Relaxed structures from a DFT study of an O vacancy near the interface of Al2O3 on GaN(0001)

They can include metastable forms and reference structures, such as a clean host or a free molecule. Learned potentials proposed many of the starting structures, and made any amorphous part.

A reaction's end (Al52Ga75H6N75O78), relaxed in r2SCAN:
286
Lattice="11.4785 0 0 -0.4415 11.47 0 -0.3313 -0.3754 23.6772" pbc="T T T"
N 0.802 10.084 0.036
N 8.753 2.453 0.122
N 2.54 3.999 0.083
N 10.96 4.787 0.114
N 7.87 5.497 0.051
N 6.546 0.174 0.231
N 0.345 1.686 0.188
N 4.756 6.263 0.158
N 6.969 8.553 0.156
N 3.911 9.364 0.193
N 1.693 7.063 0.252
N 10.051 7.832 0.314
N 9.158 10.882 0.302
Ga 5.164 1.48 0.678
Ga 2.167 2.192 0.701
Ga 7.367 3.736 0.679
Ga 2.55 10.626 0.745
Ga 10.488 3.014 0.765
Ga 4.318 4.475 0.753
Ga 1.231 5.242 0.789
Ga 9.589 6 0.808
Ga 6.558 6.75 0.772
Ga 3.491 7.571 0.815
Ga 0.353 8.359 0.838
Ga 5.675 9.832 0.825
Ga 10.975 11.338 0.793
Ga 8.305 0.733 0.856
Ga 8.687 9.079 0.899
N 5.19 1.458 2.666
N 2.122 2.217 2.67
N 10.512 2.988 2.718
N 7.399 3.744 2.675
N 4.314 4.507 2.713
N 1.237 5.279 2.735
N 6.533 6.802 2.731
N 2.548 10.64 2.709
N 10.963 11.392 2.736
N 8.29 0.708 2.78
N 9.62 6.028 2.756
N 3.446 7.578 2.752
N 0.364 8.348 2.771
N 8.727 9.105 2.818
N 5.653 9.873 2.761
Ga 3.438 0.954 3.346
Ga 5.643 3.233 3.334
Ga 6.511 0.203 3.37
Ga 0.364 1.716 3.354
Ga 8.734 2.502 3.361
Ga 2.556 3.993 3.356
Ga 10.954 4.765 3.381
Ga 7.844 5.516 3.355
Ga 4.767 6.289 3.36
Ga 1.684 7.06 3.388
Ga 10.068 7.819 3.385
Ga 6.956 8.585 3.403
Ga 3.874 9.373 3.369
Ga 0.804 10.133 3.401
Ga 9.187 10.905 3.39
N 6.517 0.211 5.32
N 3.428 0.97 5.307
N 0.36 1.726 5.312
N 8.744 2.5 5.314
N 5.641 3.254 5.295
N 2.548 4.014 5.314
N 10.955 4.778 5.333
N 7.849 5.545 5.305
N 4.76 6.317 5.313
N 1.675 7.073 5.335
N 10.071 7.84 5.334
N 6.963 8.616 5.343
N 3.869 9.385 5.322
N 0.794 10.142 5.345
N 9.192 10.918 5.335
Ga 7.406 3.764 5.937
Ga 4.315 4.532 5.937
Ga 9.616 6.051 5.942
Ga 6.529 6.824 5.944
Ga 8.745 9.129 5.946
Ga -0.081 -0.046 5.982
Ga 8.291 0.714 5.95
Ga 5.187 1.481 5.956
Ga 2.113 2.241 5.98
Ga 10.513 2.991 5.961
Ga 1.239 5.293 5.98
Ga 3.44 7.598 5.958
Ga 0.359 8.355 5.972
Ga 5.633 9.899 5.96
Ga 2.556 10.664 5.977
N -0.068 -0.035 7.939
N 8.291 0.715 7.901
N 5.172 1.496 7.905
N 2.106 2.265 7.947
N 10.517 2.991 7.916
N 7.408 3.773 7.881
N 4.309 4.559 7.885
N 1.235 5.313 7.947
N 9.613 6.061 7.889
N 6.537 6.851 7.888
N 3.436 7.618 7.908
N 0.364 8.368 7.924
N 8.758 9.149 7.888
N 5.627 9.917 7.908
N 2.55 10.682 7.928
Ga 6.512 0.241 8.543
Ga 8.735 2.499 8.522
Ga 5.631 3.284 8.511
Ga 10.928 4.786 8.53
Ga 7.841 5.557 8.513
Ga 4.769 6.343 8.514
Ga 10.064 7.85 8.508
Ga 6.982 8.655 8.494
Ga 3.418 0.989 8.601
Ga 0.358 1.736 8.618
Ga 2.571 4.043 8.585
Ga 1.688 7.106 8.577
Ga 3.862 9.402 8.564
Ga 0.803 10.148 8.586
Ga 9.196 10.931 8.55
N 5.624 3.317 10.433
N 4.79 6.374 10.442
N 10.059 7.838 10.44
N 7.002 8.702 10.426
N 6.49 0.28 10.488
N 8.731 2.508 10.458
N 10.903 4.786 10.482
N 7.819 5.558 10.47
N 3.85 9.419 10.517
N 0.813 10.129 10.548
N 9.225 10.952 10.5
N 3.38 1.008 10.567
N 0.357 1.743 10.619
N 2.587 4.081 10.569
N 1.699 7.118 10.561
Ga 6.545 6.901 11.043
Ga 5.651 9.949 11.039
Ga 8.28 0.724 11.146
Ga 10.456 3.003 11.127
Ga 7.385 3.763 11.057
Ga 4.386 4.619 11.141
Ga 1.205 5.329 11.072
Ga 9.563 6.068 11.062
Ga 0.322 8.353 11.138
Ga 8.776 9.172 11.06
Ga -0.056 -0.074 11.223
Ga 5.163 1.567 11.152
Ga 3.494 7.624 11.169
Ga 2.548 10.687 11.23
Ga 2.119 2.321 11.257
H 8.319 0.699 12.678
O 6.776 7.31 12.817
O 4.882 1.915 12.914
O 7.31 3.454 12.892
O 0.77 5.332 12.878
O 9.064 9.113 12.915
O 5.457 9.907 12.869
O 4.733 4.765 12.991
O 9.412 6.261 12.957
O 3.935 7.458 12.96
O 0.006 8.163 13.003
O -0.193 10.987 13.048
O 1.784 2.706 13.115
O 10.331 3.057 13.061
O 2.626 10.877 13.14
Al 8.32 7.682 13.627
Al -0.369 6.543 13.677
Al 5.562 3.297 13.76
Al 0.382 3.788 13.797
Al 5.436 8.267 13.8
Al 8.68 2.873 13.872
Al 10.624 9.539 13.887
Al 4.267 10.755 13.9
Al 3.993 6.037 14.112
Al 1.633 -0.153 14.343
H 1.617 6.921 14.523
H 1.147 7.529 14.587
O 8.593 1.278 14.716
Al 2.676 2.569 14.665
O 10.97 5.115 14.845
O 7.126 8.558 14.848
O 5.43 0.42 15.017
O 5.308 6.829 15.001
O 4.373 9.329 14.965
O 0.35 0.923 15.145
O 4.101 3.523 15.081
O 9.704 7.36 15.07
O 6.576 2.904 15.234
O 0.746 9.793 15.213
O 9.509 10.252 15.202
O 2.889 0.912 15.299
O 8.863 3.859 15.285
Al 9.238 5.552 15.338
Al 10.099 0.536 15.359
O 1.188 3.35 15.483
Al 6.955 1.104 15.56
O 7.54 5.815 15.925
Al 8.045 9.612 15.951
Al 6.594 7.301 16.159
Al 2.553 6.362 16.332
Al 7.356 4.046 16.419
Al 4.422 0.84 16.506
Al 0.062 4.823 16.542
O 7.25 11.036 16.53
Al 4.09 9.095 16.644
Al 0.538 1.91 16.705
Al 4.314 3.916 16.805
O 0.905 6.252 16.844
O 2.583 8.164 16.759
Al 1.05 9.146 16.838
O 10.25 1.349 16.891
O 9.869 5.701 17.06
Al 9.735 7.502 17.093
O 8.105 8.229 17.066
O 6.129 1.381 17.192
O 3.796 2.33 17.392
O 5.376 8.017 17.353
O 10.864 8.817 17.41
O 3.939 10.71 17.423
O 5.891 4.405 17.468
O 3.252 5.161 17.517
O -0.109 3.438 17.623
O 8.48 3.744 17.859
Al 7.142 0.317 18.058
O 1.433 1.296 18.099
Al 9.562 2.403 18.095
O 1.579 9.826 18.474
Al 9.09 5.27 18.743
O 8.469 1.121 18.795
O 9.747 7.182 19.008
Al 3.392 2.317 19.112
Al 5.083 7.641 19.069
Al 10.291 9.252 19.098
Al 1.523 -0.061 19.211
O 5.89 10.738 19.22
Al 5.902 4.623 19.282
O 8.683 10.054 19.334
Al 4.07 10.607 19.329
O -0.636 10.957 19.319
O 2.13 3.613 19.407
Al 2.904 5.297 19.367
O 3.744 8.766 19.396
Al 0.299 3.385 19.466
O 4.654 5.989 19.483
O 1.652 6.609 19.488
O 3.391 0.567 19.602
O 10.542 2.116 19.584
O 10.691 4.888 19.595
Al 1.939 8.41 19.647
Al 9.846 0.423 19.701
O 7.554 5.202 19.739
O 4.859 3.234 19.753
Al -0.177 6.627 19.862
O 6.508 8.063 19.944
Al 7.109 9.661 19.868
O 0.118 8.483 20.097
O 1.578 -0.303 21.139
O 3.041 5.112 21.31
O 3.98 10.591 21.313
O 9.313 0.583 21.433
O 6.738 2.035 21.387
O 0.535 3.554 21.364
O 3.405 2.251 21.536
O 5.825 4.758 21.547
O 2.047 8.629 21.47
Al 5.266 2.913 21.611
O 8.954 3.834 21.603
O 10.804 6.324 21.601
O 7.236 9.744 21.636
Al 3.168 0.422 21.675
Al 7.618 5.125 21.68
O 8.034 6.915 21.743
O 4.836 7.636 21.751
O 10.025 9.247 21.76
Al 0.476 9.57 21.762
Al 8.361 2.104 21.91
Al 2.241 3.617 21.872
Al 10.607 4.507 21.89
Al 6.636 8.055 21.896
Al 4.48 5.886 21.963
Al 3.667 8.987 22.018
Al 9.637 7.52 22.169
Al 8.758 10.448 22.168
H -0.004 1.297 22.844
H 6.252 -0.222 22.887
H 1.356 6.72 22.909
N 3.101 0.505 23.65
N 5.265 2.864 23.659

A reaction's end (Al52Ga75H6N75O78), relaxed in r2SCAN:
286
Lattice="11.4785 0 0 -0.4415 11.47 0 -0.3313 -0.3754 23.6772" pbc="T T T"
N 7.862 5.501 0.041
N 0.794 10.093 0.037
N 8.741 2.46 0.108
N 2.527 4.011 0.087
N 10.954 4.791 0.124
N 6.539 0.177 0.231
N 0.337 1.692 0.191
N 4.748 6.268 0.164
N 6.964 8.556 0.151
N 3.906 9.369 0.19
N 1.684 7.067 0.252
N 10.045 7.835 0.293
N 9.154 10.89 0.291
Ga 5.159 1.489 0.673
Ga 2.158 2.199 0.703
Ga 7.355 3.741 0.672
Ga 2.545 10.632 0.741
Ga 8.3 0.737 0.849
Ga 10.475 3.014 0.767
Ga 4.314 4.474 0.753
Ga 1.223 5.249 0.803
Ga 9.575 6.007 0.804
Ga 6.553 6.753 0.77
Ga 3.482 7.576 0.816
Ga 0.342 8.363 0.833
Ga 5.67 9.832 0.825
Ga 10.967 11.342 0.797
Ga 8.684 9.084 0.887
N 5.183 1.45 2.665
N 2.111 2.211 2.675
N 10.501 2.981 2.72
N 7.394 3.736 2.675
N 4.306 4.497 2.717
N 1.226 5.271 2.746
N 6.527 6.792 2.732
N 2.539 10.63 2.708
N 10.953 11.384 2.74
N 8.286 0.701 2.777
N 9.61 6.021 2.756
N 3.435 7.569 2.755
N 0.352 8.338 2.77
N 8.721 9.096 2.81
N 5.647 9.862 2.762
Ga 3.429 0.944 3.342
Ga 5.638 3.223 3.335
Ga 6.505 0.193 3.365
Ga 0.352 1.708 3.359
Ga 8.726 2.494 3.369
Ga 2.547 3.985 3.362
Ga 10.941 4.757 3.388
Ga 7.837 5.505 3.361
Ga 4.76 6.28 3.361
Ga 1.671 7.051 3.395
Ga 10.057 7.809 3.391
Ga 6.952 8.573 3.404
Ga 3.866 9.364 3.368
Ga 0.794 10.121 3.401
Ga 9.178 10.892 3.393
N 6.514 0.189 5.316
N 3.418 0.946 5.304
N 0.345 1.707 5.319
N 8.74 2.481 5.327
N 5.639 3.233 5.298
N 2.537 3.993 5.324
N 10.941 4.758 5.343
N 7.844 5.524 5.316
N 4.754 6.296 5.316
N 1.66 7.05 5.345
N 10.057 7.813 5.342
N 6.959 8.592 5.346
N 3.86 9.363 5.32
N 0.78 10.116 5.346
N 9.182 10.891 5.34
Ga 5.182 1.455 5.947
Ga 4.31 4.507 5.936
Ga 11.386 -0.07 5.986
Ga 8.286 0.692 5.954
Ga 2.101 2.213 5.978
Ga 10.507 2.975 5.986
Ga 7.403 3.744 5.954
Ga 1.221 5.269 5.993
Ga 9.607 6.027 5.968
Ga 6.524 6.8 5.954
Ga 3.428 7.574 5.954
Ga 0.34 8.33 5.985
Ga 8.738 9.101 5.964
Ga 5.627 9.875 5.955
Ga 2.543 10.637 5.973
N -0.081 -0.072 7.941
N 8.29 0.684 7.905
N 5.17 1.456 7.894
N 2.093 2.219 7.943
N 7.41 3.745 7.905
N 4.307 4.519 7.885
N 9.602 6.022 7.921
N 6.531 6.817 7.902
N 3.42 7.58 7.905
N 0.337 8.326 7.94
N 8.75 9.106 7.911
N 5.619 9.884 7.902
N 2.532 10.639 7.924
N 10.518 2.972 7.952
N 1.213 5.273 7.967
Ga 6.512 0.203 8.537
Ga 8.737 2.462 8.544
Ga 5.632 3.237 8.504
Ga 4.757 6.309 8.505
Ga 6.967 8.624 8.509
Ga 3.853 9.366 8.55
Ga 3.415 0.945 8.582
Ga 0.347 1.688 8.635
Ga 2.562 3.996 8.564
Ga 10.909 4.766 8.602
Ga 7.835 5.532 8.561
Ga 1.67 7.069 8.576
Ga 10.044 7.801 8.561
Ga 0.782 10.106 8.595
Ga 9.188 10.894 8.563
N 5.634 3.246 10.432
N 4.762 6.327 10.437
N 6.972 8.671 10.441
N 6.498 0.238 10.476
N 3.391 0.947 10.538
N 8.748 2.465 10.483
N 2.592 4.007 10.538
N 7.8 5.537 10.527
N 10.029 7.773 10.505
N 3.836 9.371 10.497
N 9.212 10.904 10.507
N 0.349 1.667 10.637
N 10.891 4.776 10.595
N 1.678 7.064 10.557
N 0.786 10.062 10.553
Ga 5.165 1.495 11.134
Ga 7.393 3.718 11.061
Ga 4.389 4.55 11.072
Ga 1.237 5.266 11.07
Ga 6.5 6.881 11.069
Ga 3.463 7.587 11.13
Ga 8.751 9.134 11.072
Ga 5.622 9.927 11.061
Ga 8.278 0.678 11.172
Ga 2.123 2.239 11.228
Ga 10.477 2.954 11.16
Ga 0.298 8.287 11.172
Ga 2.525 10.63 11.199
Ga -0.083 -0.162 11.281
Ga 9.518 6.046 11.267
H 8.308 0.602 12.703
O 6.529 7.402 12.839
O 4.912 1.751 12.943
O 7.344 3.331 12.876
O 4.861 4.681 12.919
O 1.17 5.21 12.939
O 8.998 9.025 12.912
O 5.298 10.012 12.87
O 3.813 7.426 12.954
O 0.048 7.988 13.034
O 1.859 2.57 13.074
O 10.421 3.064 13.094
O 9.006 6.166 13.133
O -0.287 10.794 13.088
O 2.532 10.873 13.072
Al 8.101 7.709 13.644
Al 5.641 3.178 13.75
Al 0.518 3.712 13.819
Al 5.243 8.426 13.83
Al 8.749 2.904 13.9
Al 4.205 5.988 13.919
Al 0.572 6.573 13.926
Al 4.161 11.008 13.912
Al 10.522 9.287 14.01
Al 1.133 11.172 14.292
Al 2.783 2.422 14.605
O 8.683 1.327 14.749
O -0.34 5.247 14.816
H 2.964 5.586 14.948
Al 9.288 5.75 14.928
H 1.639 7.213 14.889
O 6.974 8.654 14.859
O 4.186 3.457 15.005
O 4.209 9.477 14.957
O 5.566 0.462 15.065
O 5.112 6.922 15.07
O 9.674 7.618 15.095
O 3.051 0.75 15.203
O 0.428 0.842 15.161
O 6.701 2.949 15.234
O 8.98 4.022 15.2
O 0.703 9.688 15.219
O 9.448 10.255 15.216
Al 10.162 0.507 15.365
O 1.33 3.215 15.416
Al 7.058 1.165 15.627
O 7.515 5.941 15.666
Al 7.97 9.661 15.956
Al 6.526 7.352 16.142
Al 7.468 4.206 16.312
Al 2.412 6.438 16.388
Al 4.52 0.844 16.522
Al -0.191 4.987 16.62
Al 4.054 9.159 16.645
O 7.284 11.112 16.594
Al 0.597 1.955 16.664
Al 4.358 3.943 16.726
O 2.581 8.174 16.819
O 10.319 1.362 16.883
Al 1.01 9.139 16.859
O 9.729 5.822 16.963
O 0.825 6.271 17.019
Al 9.643 7.604 17.014
O 7.995 8.278 17.077
O 6.159 1.452 17.241
O 3.808 2.358 17.297
O 5.339 8.087 17.348
O 5.935 4.502 17.369
O 3.276 5.219 17.396
O 10.818 8.865 17.424
O -0.119 3.486 17.529
O 3.973 10.75 17.465
O 8.514 3.808 17.787
Al 9.603 2.46 18.044
Al 7.162 0.389 18.117
O 1.506 1.379 18.112
O 1.575 9.858 18.462
Al 9.064 5.357 18.702
O 8.505 1.208 18.798
Al 3.305 2.328 18.988
O 9.711 7.229 19
Al 5.07 7.684 19.057
Al 10.278 9.287 19.104
Al 1.534 -0.026 19.206
Al 5.892 4.642 19.198
O 2.121 3.684 19.318
Al 2.922 5.332 19.327
O 8.685 10.111 19.343
O 5.91 10.798 19.264
O -0.625 11.003 19.301
Al 0.306 3.468 19.414
O 4.653 6.016 19.417
O 3.748 8.816 19.429
Al 4.094 10.654 19.361
O 10.587 2.176 19.544
O 10.702 4.954 19.468
O 1.684 6.651 19.497
O 3.395 0.606 19.605
Al 9.873 0.489 19.689
O 4.811 3.273 19.674
O 7.536 5.213 19.704
Al 1.946 8.448 19.652
Al -0.179 6.664 19.813
O 6.499 8.092 19.935
Al 7.117 9.683 19.865
O 0.12 8.51 20.081
O 1.577 -0.276 21.136
O 6.729 2.085 21.349
O 0.544 3.634 21.322
O 3.052 5.127 21.291
O 3.98 10.627 21.33
O 9.324 0.619 21.422
O 3.398 2.291 21.546
O 5.809 4.775 21.532
O 2.041 8.662 21.476
Al 5.239 2.945 21.555
O 8.962 3.858 21.582
Al 7.603 5.132 21.65
O 10.789 6.324 21.559
O 7.244 9.754 21.636
Al 3.163 0.46 21.674
O 8.023 6.921 21.727
O 4.83 7.646 21.746
O 10.026 9.262 21.746
Al 0.473 9.593 21.761
Al 8.349 2.129 21.893
Al 2.24 3.654 21.878
Al 10.608 4.527 21.916
Al 6.631 8.067 21.887
Al 4.474 5.898 21.973
Al 3.666 9.008 22.012
Al 9.631 7.527 22.143
Al 8.763 10.473 22.151
H -0.016 1.296 22.847
H 6.242 -0.225 22.887
H 1.348 6.719 22.909
N 3.091 0.517 23.651
N 5.258 2.87 23.65

A reaction's end (Al52Ga75H6N75O78), relaxed in r2SCAN:
286
Lattice="11.4785 0 0 -0.4415 11.47 0 -0.3313 -0.3754 23.6772" pbc="T T T"
N 7.851 5.508 0.038
N 0.782 10.104 0.038
N 8.731 2.471 0.109
N 2.514 4.023 0.092
N 10.946 4.801 0.109
N 6.951 8.556 0.146
N 6.531 0.181 0.231
N 0.329 1.7 0.19
N 4.734 6.277 0.182
N 1.674 7.075 0.248
N 3.894 9.376 0.185
N 10.037 7.84 0.269
N 9.146 10.894 0.282
Ga 5.154 1.497 0.674
Ga 2.15 2.208 0.705
Ga 7.345 3.749 0.675
Ga 2.536 10.64 0.741
Ga 8.294 0.741 0.846
Ga 10.468 3.023 0.759
Ga 4.305 4.478 0.76
Ga 1.211 5.258 0.802
Ga 9.566 6.014 0.793
Ga 6.546 6.755 0.774
Ga 3.47 7.586 0.822
Ga 0.33 8.368 0.824
Ga 5.66 9.834 0.821
Ga 10.956 11.349 0.798
Ga 8.676 9.085 0.875
N 5.182 1.443 2.667
N 2.107 2.207 2.676
N 10.5 2.977 2.714
N 7.393 3.731 2.679
N 4.303 4.492 2.723
N 1.222 5.268 2.745
N 9.609 6.017 2.748
N 6.526 6.786 2.736
N 2.536 10.625 2.708
N 10.949 11.378 2.74
N 8.286 0.693 2.775
N 3.432 7.565 2.76
N 0.348 8.332 2.763
N 8.719 9.088 2.801
N 5.645 9.853 2.76
Ga 3.427 0.938 3.341
Ga 5.638 3.216 3.334
Ga 6.506 0.184 3.362
Ga 0.349 1.701 3.357
Ga 8.727 2.486 3.365
Ga 2.543 3.98 3.363
Ga 10.938 4.752 3.386
Ga 7.839 5.5 3.362
Ga 4.759 6.274 3.364
Ga 1.667 7.047 3.395
Ga 10.054 7.802 3.389
Ga 6.953 8.565 3.403
Ga 3.865 9.359 3.371
Ga 0.791 10.113 3.398
Ga 9.175 10.881 3.393
N 6.521 0.167 5.313
N 3.421 0.928 5.302
N 0.347 1.686 5.317
N 8.748 2.46 5.323
N 5.645 3.213 5.298
N 2.54 3.977 5.324
N 10.947 4.74 5.341
N 7.852 5.506 5.32
N 4.761 6.279 5.324
N 1.665 7.034 5.345
N 10.062 7.796 5.343
N 6.967 8.571 5.348
N 3.867 9.346 5.325
N 0.782 10.095 5.343
N 9.186 10.866 5.343
Ga 5.187 1.43 5.939
Ga 7.413 3.721 5.947
Ga 4.315 4.486 5.933
Ga 11.391 -0.092 5.987
Ga 8.293 0.67 5.953
Ga 2.103 2.195 5.975
Ga 10.513 2.957 5.985
Ga 1.227 5.252 5.995
Ga 9.618 6.01 5.971
Ga 6.534 6.782 5.961
Ga 3.432 7.556 5.957
Ga 0.344 8.31 5.988
Ga 8.743 9.077 5.977
Ga 5.637 9.853 5.955
Ga 2.543 10.619 5.97
N -0.072 -0.107 7.944
N 8.304 0.65 7.903
N 5.181 1.414 7.884
N 2.099 2.192 7.939
N 10.532 2.943 7.949
N 7.428 3.707 7.896
N 4.319 4.482 7.885
N 9.624 5.995 7.923
N 6.55 6.786 7.917
N 3.432 7.554 7.911
N 0.348 8.293 7.942
N 8.758 9.065 7.932
N 5.639 9.85 7.904
N 2.533 10.611 7.919
N 1.228 5.248 7.969
Ga 6.529 0.169 8.537
Ga 8.756 2.424 8.544
Ga 5.651 3.192 8.483
Ga 4.768 6.274 8.492
Ga 6.975 8.594 8.536
Ga 3.867 9.351 8.537
Ga 3.421 0.917 8.569
Ga 0.355 1.654 8.635
Ga 2.569 3.967 8.563
Ga 10.928 4.733 8.609
Ga 7.864 5.486 8.55
Ga 1.679 7.041 8.591
Ga 10.067 7.766 8.587
Ga 0.787 10.067 8.605
Ga 9.198 10.858 8.569
N 5.66 3.175 10.409
N 4.786 6.279 10.432
N 6.523 0.194 10.475
N 3.398 0.918 10.521
N 8.776 2.412 10.481
N 2.608 3.97 10.541
N 7.848 5.469 10.513
N 10.065 7.729 10.536
N 6.97 8.629 10.499
N 3.852 9.37 10.475
N 9.219 10.85 10.509
N 0.358 1.618 10.637
N 10.921 4.731 10.594
N 1.708 7.03 10.576
N 0.789 10.005 10.563
Ga 4.416 4.482 11.021
Ga 6.556 6.812 11.001
Ga 5.176 1.434 11.105
Ga 7.413 3.656 11.061
Ga 1.258 5.233 11.105
Ga 3.496 7.586 11.084
Ga 8.775 9.083 11.092
Ga 5.611 9.911 11.106
Ga 8.3 0.632 11.186
Ga 2.125 2.2 11.226
Ga 10.499 2.915 11.168
Ga 2.519 10.604 11.183
Ga 9.561 5.996 11.291
Ga 0.33 8.231 11.259
Ga -0.52 11.255 11.282
H 8.343 0.513 12.715
O 5.119 4.601 12.815
O 4.903 1.626 12.946
O 7.373 3.178 12.854
O 6.533 7.056 12.87
O 3.99 7.55 12.869
O 8.971 8.914 12.921
O 5.229 10.129 12.907
O 1.139 5.168 12.952
O 2.467 10.9 13.035
O 1.853 2.544 13.059
O 10.435 3.039 13.105
O 9.045 6.113 13.132
O 0.158 7.908 13.142
O -0.332 10.718 13.086
Al 5.02 6.217 13.502
Al 5.669 3.083 13.743
Al 8.073 7.608 13.69
Al 0.509 3.713 13.847
Al 4.513 -0.197 13.903
Al 8.778 2.885 13.904
H 3.445 5.165 13.976
Al 5.047 8.672 13.963
Al 10.5 9.186 14.046
Al 0.881 6.544 14.1
H 3.125 5.788 14.283
Al 1.083 11.111 14.255
Al 2.772 2.397 14.579
O 8.704 1.329 14.775
O 6.897 8.702 14.783
O 4.184 3.427 14.929
O -0.309 5.233 14.897
Al 9.351 5.748 14.908
O 5.049 7.032 15.048
O 4.048 9.655 15.023
O 5.612 0.512 15.099
O 3.129 0.734 15.136
O 9.623 7.635 15.099
O 0.451 0.801 15.178
O 6.703 2.961 15.236
O 8.952 4.044 15.175
O 0.658 9.656 15.227
O 9.415 10.249 15.19
Al 10.177 0.488 15.377
O 1.356 3.169 15.407
O 7.453 5.994 15.548
Al 7.094 1.199 15.669
Al 7.92 9.684 15.905
Al 6.467 7.403 16.122
Al 7.446 4.257 16.265
Al 2.181 6.567 16.392
Al 4.562 0.897 16.542
Al 4.284 4.022 16.63
O 7.284 11.128 16.616
Al 0.6 1.984 16.659
Al -0.244 5.084 16.703
Al 3.955 9.239 16.699
O 10.333 1.389 16.877
O 9.618 5.846 16.939
O 2.483 8.263 16.897
Al 0.919 9.209 16.902
Al 9.585 7.639 17.034
O 7.917 8.294 17.028
O 0.629 6.452 17.241
O 6.179 1.495 17.279
O 3.8 2.416 17.255
O 5.88 4.564 17.296
O 3.158 5.289 17.25
O 5.276 8.156 17.329
O 10.709 8.969 17.426
O -0.116 3.53 17.508
O 3.954 10.831 17.515
O 8.472 3.823 17.761
Al 9.586 2.492 18.025
Al 7.16 0.403 18.139
O 1.508 1.433 18.127
O 1.526 9.932 18.484
Al 9.01 5.378 18.694
O 8.5 1.243 18.794
Al 3.278 2.365 18.942
O 9.653 7.245 18.973
Al 5.032 7.717 19.033
Al 5.855 4.656 19.127
Al 10.246 9.349 19.121
Al 1.512 0.033 19.24
O 2.113 3.736 19.281
Al 2.901 5.373 19.317
O 4.619 6.033 19.336
O 5.898 10.831 19.292
O -0.649 11.057 19.337
Al 0.297 3.503 19.394
O 10.668 4.975 19.425
O 3.725 8.864 19.431
O 8.653 10.149 19.353
Al 4.08 10.709 19.392
O 10.571 2.221 19.531
O 1.701 6.686 19.541
O 3.374 0.661 19.631
Al 1.923 8.488 19.64
Al 9.853 0.544 19.703
O 4.791 3.299 19.651
O 7.484 5.22 19.684
Al -0.189 6.687 19.729
O 6.463 8.106 19.921
Al 7.092 9.695 19.87
O 0.093 8.523 20.038
O 1.555 -0.23 21.16
O 6.712 2.119 21.344
O 0.541 3.669 21.299
O 3.048 5.146 21.29
O 3.962 10.658 21.34
O 9.301 0.645 21.428
Al 5.219 2.978 21.539
O 5.78 4.801 21.545
O 10.776 6.341 21.511
O 2.011 8.708 21.465
O 3.393 2.329 21.566
O 8.947 3.881 21.57
Al 7.575 5.142 21.637
O 7.231 9.753 21.639
Al 3.151 0.5 21.684
O 8.007 6.928 21.709
O 4.803 7.655 21.738
O 10.019 9.281 21.726
Al 0.457 9.628 21.767
Al 8.329 2.156 21.897
Al 2.23 3.682 21.885
Al 10.597 4.554 21.898
Al 6.61 8.069 21.882
Al 4.453 5.912 22
Al 3.643 9.027 22.004
Al 9.624 7.534 22.113
Al 8.749 10.487 22.141
H -0.018 1.298 22.846
H 6.231 -0.222 22.887
H 1.34 6.724 22.904
N 3.084 0.53 23.658
N 5.251 2.879 23.659
